Computed properties of RbTaSI2Cl2 (C2)

RbTaSI2Cl2 was modelled from RbTaSBr4 (C2; itself a constructed crystal) by replacing Br by Cl, then replacing 50% of the Cl by I in an ordered pattern.

Our DFT code relaxed the cell in PBEsol, with our DFT code's soft PAW datasets, plane waves to 420 eV, Gaussian smearing of 0.02 eV. That geometry also served for the hybrid HSE06 (our DFT code). A copy was also relaxed with the machine-learned potential PET-OMAD-S.

Computing times, on virtual CPUs of a shared AMD EPYC server
Method | k-points | One run
PBEsol (our DFT code) | 6×6×4 | 73 s on 1 CPU
r2SCAN (our DFT code) | 6×6×4 | 90 s on 1 CPU
rMGGAC (VASP) | 6×6×4 | not given
HSE06 (our DFT code) | 3×3×2 | 52 s on 1 CPU
DD-RSH-CAM (our DFT code) | 3×3×2 | 80 s on 1 CPU
PET-OMAD-S | n/a | under 1 s on 1 CPU
One run is the wall time to compute the 7-atom cell from scratch, at fixed geometry with those k-points, plus any analysis of its bands, orbitals and charges, which differs between methods. One run of DD-RSH-CAM (our DFT code) leaves out the run for its permittivity.

The cell's proportions changed by 36% as it relaxed. Spin-orbit coupling is left out of the properties listed below, though the crystal holds I. The formation energy's elemental references include the I2 molecule and the S8 molecule.

The crystal is monoclinic (C2). Its primitive cell in POSCAR format:
RbTaSI2Cl2
1.0
5.9403 3.1802 -2.4386
5.9403 3.1802 2.4386
2.4868 -6.9211 0
S I Cl Rb Ta
1 2 2 1 1
Direct
0.0207 0.9793 0.5
0.6506 0.6695 0.3121
0.3305 0.3494 0.6879
0.6123 0.6093 0.7786
0.3907 0.3877 0.2214
0.0012 0.9988 0
0.5721 0.4279 0.5

At 0 K, PBEsol finds no imaginary vibration at the zone centre, though PET-OMAD-S finds a vibration that is very soft or unstable.

Band gap (eV): PBEsol gives 1.61, HSE06 gives 2.54
Formation energy (eV/atom): PBEsol gives −1.249, PET-OMAD-S gives −1.220
Volume per atom (Å³): PBEsol gives 34.16, PET-OMAD-S gives 33.90
Mean static permittivity: PBEsol gives 7.8

In PBEsol the gap is indirect; the valence edge is mainly I p; the conduction edge is mainly Ta d. LDA in the program GPAW disagrees on the volume per atom, giving 30.52 Å³. The hybrid DD-RSH-CAM in our DFT code disagrees on the band gap, giving 3.39 eV.